Relaxed structures from a DFT study of these cases:
- pseudomorphic Ir on Fe(100)
- Ir (Fm-3m)

They can include metastable forms and reference structures, such as a clean host or a free molecule. Learned potentials proposed many of the starting structures, and made any amorphous part.

Whole layers (Fe10Ir, net moment 28.3 μB), relaxed in r2SCAN+rVV10 with the first 2 atoms held:
11
Lattice="2.8548 0 0 0 2.8548 0 0 0 34.8" pbc="T T F"
Fe 0 0 2
Fe 1.427 1.427 3.427
Fe 0 0 4.867
Fe 1.427 1.427 6.3
Fe 0 0 7.728
Fe 1.427 1.427 9.151
Fe 0 0 10.586
Fe 1.427 1.427 12.013
Fe 0 0 13.426
Fe 1.427 1.427 14.907
Ir 0 0 16.362

Whole layers (Fe10Ir, net moment 23.1 μB), relaxed in PBEsol with the first 2 atoms held:
11
Lattice="2.7866 0 0 0 2.7866 0 0 0 33.9686" pbc="T T F"
Fe 0 0 1.952
Fe 1.393 1.393 3.346
Fe 0 0 4.762
Fe 1.393 1.393 6.155
Fe 0 0 7.541
Fe 1.393 1.393 8.943
Fe 0 0 10.323
Fe 1.393 1.393 11.736
Fe 0 0 13.123
Fe 1.393 1.393 14.555
Ir 0 0 16.046

Whole layers (Fe10Ir, net moment 23.8 μB), relaxed in rev-vdW-DF2 with the first 2 atoms held:
11
Lattice="2.8129 0 0 0 2.8129 0 0 0 34.2891" pbc="T T F"
Fe 0 0 1.971
Fe 1.406 1.406 3.377
Fe 0 0 4.815
Fe 1.406 1.406 6.226
Fe 0 0 7.625
Fe 1.406 1.406 9.036
Fe 0 0 10.434
Fe 1.406 1.406 11.859
Fe 0 0 13.259
Fe 1.406 1.406 14.706
Ir 0 0 16.21

Whole layers (Fe10Ir, net moment 25.2 μB), relaxed in RPBE with the first 2 atoms held:
11
Lattice="2.8608 0 0 0 2.8608 0 0 0 34.8731" pbc="T T F"
Fe 0 0 2.004
Fe 1.43 1.43 3.435
Fe 0 0 4.911
Fe 1.43 1.43 6.359
Fe 0 0 7.795
Fe 1.43 1.43 9.227
Fe 0 0 10.661
Fe 1.43 1.43 12.11
Fe 0 0 13.541
Fe 1.43 1.43 15.027
Ir 0 0 16.526

Whole layers (Fe10Ir2, net moment 26.8 μB), relaxed in r2SCAN+rVV10 with the first 2 atoms held:
12
Lattice="2.8548 0 0 0 2.8548 0 0 0 34.8" pbc="T T F"
Fe 0 0 2
Fe 1.427 1.427 3.427
Fe 0 0 4.866
Fe 1.427 1.427 6.295
Fe 0 0 7.722
Fe 1.427 1.427 9.143
Fe 0 0 10.58
Fe 1.427 1.427 11.996
Fe 0 0 13.44
Fe 1.427 1.427 14.842
Ir 0 0 16.43
Ir 1.427 1.427 18.177

Whole layers (Fe10Ir2, net moment 22.3 μB), relaxed in PBEsol with the first 2 atoms held:
12
Lattice="2.7866 0 0 0 2.7866 0 0 0 33.9686" pbc="T T F"
Fe 0 0 1.952
Fe 1.393 1.393 3.346
Fe 0 0 4.762
Fe 1.393 1.393 6.154
Fe 0 0 7.543
Fe 1.393 1.393 8.94
Fe 0 0 10.328
Fe 1.393 1.393 11.719
Fe 0 0 13.127
Fe 1.393 1.393 14.517
Ir 0 0 16.16
Ir 1.393 1.393 17.948

Whole layers (Fe10Ir2, net moment 23 μB), relaxed in rev-vdW-DF2 with the first 2 atoms held:
12
Lattice="2.8129 0 0 0 2.8129 0 0 0 34.2891" pbc="T T F"
Fe 0 0 1.971
Fe 1.406 1.406 3.377
Fe 0 0 4.815
Fe 1.406 1.406 6.225
Fe 0 0 7.627
Fe 1.406 1.406 9.035
Fe 0 0 10.438
Fe 1.406 1.406 11.844
Fe 0 0 13.267
Fe 1.406 1.406 14.671
Ir 0 0 16.319
Ir 1.406 1.406 18.124

Whole layers (Fe10Ir2, net moment 24.4 μB), relaxed in RPBE with the first 2 atoms held:
12
Lattice="2.8608 0 0 0 2.8608 0 0 0 34.8731" pbc="T T F"
Fe 0 0 2.004
Fe 1.43 1.43 3.435
Fe 0 0 4.912
Fe 1.43 1.43 6.36
Fe 0 0 7.797
Fe 1.43 1.43 9.23
Fe 0 0 10.667
Fe 1.43 1.43 12.104
Fe 0 0 13.565
Fe 1.43 1.43 15.001
Ir 0 0 16.648
Ir 1.43 1.43 18.442

Whole layers (Fe10Ir3, net moment 27.3 μB), relaxed in r2SCAN+rVV10 with the first 2 atoms held:
13
Lattice="2.8548 0 0 0 2.8548 0 0 0 34.8" pbc="T T F"
Fe 0 0 2
Fe 1.427 1.427 3.427
Fe 0 0 4.866
Fe 1.427 1.427 6.297
Fe 0 0 7.727
Fe 1.427 1.427 9.148
Fe 0 0 10.583
Fe 1.427 1.427 12.01
Fe 0 0 13.435
Fe 1.427 1.427 14.863
Ir 0 0 16.437
Ir 1.427 1.427 18.339
Ir 0 0 20.023

Whole layers (Fe10Ir3, net moment 22.4 μB), relaxed in PBEsol with the first 2 atoms held:
13
Lattice="2.7866 0 0 0 2.7866 0 0 0 33.9686" pbc="T T F"
Fe 0 0 1.952
Fe 1.393 1.393 3.346
Fe 0 0 4.761
Fe 1.393 1.393 6.155
Fe 0 0 7.538
Fe 1.393 1.393 8.939
Fe 0 0 10.322
Fe 1.393 1.393 11.721
Fe 0 0 13.117
Fe 1.393 1.393 14.511
Ir 0 0 16.13
Ir 1.393 1.393 18.06
Ir 0 0 19.797

Whole layers (Fe10Ir3, net moment 23.1 μB), relaxed in rev-vdW-DF2 with the first 2 atoms held:
13
Lattice="2.8129 0 0 0 2.8129 0 0 0 34.2891" pbc="T T F"
Fe 0 0 1.971
Fe 1.406 1.406 3.377
Fe 0 0 4.813
Fe 1.406 1.406 6.226
Fe 0 0 7.623
Fe 1.406 1.406 9.035
Fe 0 0 10.434
Fe 1.406 1.406 11.847
Fe 0 0 13.258
Fe 1.406 1.406 14.667
Ir 0 0 16.294
Ir 1.406 1.406 18.237
Ir 0 0 19.986

Whole layers (Fe10Ir3, net moment 24.5 μB), relaxed in RPBE with the first 2 atoms held:
13
Lattice="2.8608 0 0 0 2.8608 0 0 0 34.8731" pbc="T T F"
Fe 0 0 2.004
Fe 1.43 1.43 3.435
Fe 0 0 4.912
Fe 1.43 1.43 6.361
Fe 0 0 7.796
Fe 1.43 1.43 9.231
Fe 0 0 10.664
Fe 1.43 1.43 12.107
Fe 0 0 13.552
Fe 1.43 1.43 15
Ir 0 0 16.629
Ir 1.43 1.43 18.575
Ir 0 0 20.309

Whole layers (Fe10Ir, net moment 29 μB), relaxed in r2SCAN+rVV10 with the first 2 atoms held:
11
Lattice="2.8548 0 0 0 2.8548 0 0 0 34.8" pbc="T T F"
Fe 0 0 2
Fe 1.427 1.427 3.427
Fe 0 0 4.867
Fe 1.427 1.427 6.3
Fe 0 0 7.727
Fe 1.427 1.427 9.153
Fe 0 0 10.589
Fe 1.427 1.427 12.019
Fe 0 0 13.431
Ir 1.427 1.427 15.069
Fe 0 0 16.599

Whole layers (Fe10Ir, net moment 17.3 μB), relaxed in PBEsol with the first 2 atoms held:
11
Lattice="2.7866 0 0 0 2.7866 0 0 0 33.9686" pbc="T T F"
Fe 0 0 1.952
Fe 1.393 1.393 3.346
Fe 0 0 4.765
Fe 1.393 1.393 6.153
Fe 0 0 7.548
Fe 1.393 1.393 8.94
Fe 0 0 10.335
Fe 1.393 1.393 11.729
Fe 0 0 13.135
Ir 1.393 1.393 14.786
Fe 0 0 16.39

Whole layers (Fe10Ir, net moment 17.8 μB), relaxed in rev-vdW-DF2 with the first 2 atoms held:
11
Lattice="2.8129 0 0 0 2.8129 0 0 0 34.2891" pbc="T T F"
Fe 0 0 1.971
Fe 1.406 1.406 3.377
Fe 0 0 4.817
Fe 1.406 1.406 6.224
Fe 0 0 7.629
Fe 1.406 1.406 9.035
Fe 0 0 10.445
Fe 1.406 1.406 11.853
Fe 0 0 13.274
Ir 1.406 1.406 14.934
Fe 0 0 16.555

Whole layers (Fe10Ir, net moment 18.8 μB), relaxed in RPBE with the first 2 atoms held:
11
Lattice="2.8608 0 0 0 2.8608 0 0 0 34.8731" pbc="T T F"
Fe 0 0 2.004
Fe 1.43 1.43 3.435
Fe 0 0 4.911
Fe 1.43 1.43 6.36
Fe 0 0 7.796
Fe 1.43 1.43 9.233
Fe 0 0 10.678
Fe 1.43 1.43 12.114
Fe 0 0 13.574
Ir 1.43 1.43 15.233
Fe 0 0 16.835
